Relaxed structures: KLiHI

Biaxial strain was applied to KLiHI in the (100) plane. Positive strain is tensile. Indices refer to the conventional cell of the ordered crystal (P4mm). The atoms and the rest of the lattice relaxed, so that the only stress is the imposed one.

KLiHI (P4mm), unstable to distortion according to a learned potential, relaxed in PBE (VASP):
{"group": "P4mm", "cell": {"a": 4.027, "c": 6.972}, "sites": [["H", "1a", 0, 0, 0.0989], ["I", "1b", 0.5, 0.5, 0.4997], ["K", "1b", 0.5, 0.5, 0.0047], ["Li", "1a", 0, 0, 0.3635]]}

KLiHI (P4mm), -1.5% biaxial strain in the (100) plane, relaxed in PBE (VASP):
{"group": "Pmm2", "cell": {"a": 3.966, "b": 4.038, "c": 6.867}, "sites": [["H", "1a", 0, 0, 0.9027], ["I", "1d", 0.5, 0.5, 0.499], ["K", "1d", 0.5, 0.5, 0.9962], ["Li", "1a", 0, 0, 0.6354]]}

KLiHI (P4mm), +1.5% biaxial strain in the (100) plane, relaxed in PBE (VASP):
{"group": "Pmm2", "cell": {"a": 4.018, "b": 4.087, "c": 7.076}, "sites": [["H", "1a", 0, 0, 0.1004], ["I", "1d", 0.5, 0.5, 0.4981], ["K", "1d", 0.5, 0.5, 0.006], ["Li", "1a", 0, 0, 0.3623]]}

KLiHI (P4mm), +3% biaxial strain in the (100) plane, relaxed in PBE (VASP):
{"group": "Pmm2", "cell": {"a": 4.012, "b": 4.148, "c": 7.181}, "sites": [["H", "1a", 0, 0, 0.1019], ["I", "1d", 0.5, 0.5, 0.496], ["K", "1d", 0.5, 0.5, 0.0079], ["Li", "1a", 0, 0, 0.361]]}

KLiHI (P4mm), +3% biaxial strain in the (100) plane, other dimensions held, relaxed in PBE (VASP):
{"group": "Pmm2", "cell": {"a": 4.027, "b": 4.148, "c": 7.181}, "sites": [["H", "1a", 0, 0, 0.1019], ["I", "1d", 0.5, 0.5, 0.4958], ["K", "1d", 0.5, 0.5, 0.008], ["Li", "1a", 0, 0, 0.361]]}
